Relaxed point defects in GaAlNi8 (Amm2)

Each is one defect in a periodic cell, named by the atoms that it adds and removes. Nearby atoms may have rearranged, and its site needn't be the most stable one. Unless it was free, the lattice is the bulk crystal's, which may come from another functional.

One interstitial H atom (Al5Ga5HNi40, net moment 14.6 μB), relaxed in r2SCAN with the lattice free:
51
Lattice="7.0317 3.5445 0 10.5475 -3.5445 0 -10.5475 -5.3168 -8.7866" pbc="T T T"
H 1.755 -7.095 -7.04
Ni -1.764 -5.321 -7.033
Ni 1.755 -5.294 -7.033
Ni 5.271 -5.322 -7.033
Ni -7.005 -3.55 -7.033
Ni -3.521 -3.553 -7.033
Ni -0.003 -3.55 -7.033
Ni 6.999 -3.55 -7.033
Ni 3.515 -3.547 -7.033
Ni -1.762 -1.806 -7.033
Ni 1.758 -1.779 -7.033
Al 3.522 -5.316 -5.262
Ni -1.766 -3.551 -5.264
Ni 1.759 -3.549 -5.264
Ni 5.27 -3.546 -5.263
Al -3.529 -1.785 -5.262
Al 0.003 -1.788 -5.263
Al 3.513 -1.778 -5.269
Al 7.023 -1.768 -5.263
Ni 1.755 -0.009 -5.263
Ni 8.786 -3.55 -5.24
Ni 3.515 -3.547 -3.508
Ni 7.026 -3.548 -3.509
Ni -1.763 -1.782 -3.496
Ni 1.756 -1.779 -3.495
Ni 5.269 -1.776 -3.495
Ni 8.789 -1.773 -3.496
Ni 12.302 -1.778 -3.492
Ni -0.001 -0.007 -3.509
Ni 3.51 -0.009 -3.508
Ni 7.028 -0.006 -3.508
Ni 8.786 -3.55 -1.81
Ni 5.273 -3.545 -1.808
Ni -0.006 -1.781 -1.791
Ni 3.513 -1.778 -1.79
Ni 7.032 -1.775 -1.791
Ni 10.542 -1.776 -1.792
Ni 1.752 -0.01 -1.808
Ni 5.272 -0.007 -1.806
Ni 8.785 -0.004 -1.806
Ni 3.515 1.765 -1.792
Ni 12.302 -1.778 -0.057
Ni 5.275 -1.776 -0.029
Ni 8.786 -1.775 -0.029
Ga -0.011 -0.011 -0.033
Ga 3.517 -0.014 -0.033
Ga 7.028 -0.006 -0.026
Ga 10.54 0.003 -0.033
Ga 14.068 0 -0.033
Ni 5.271 1.764 -0.029
Ni 8.782 1.765 -0.029
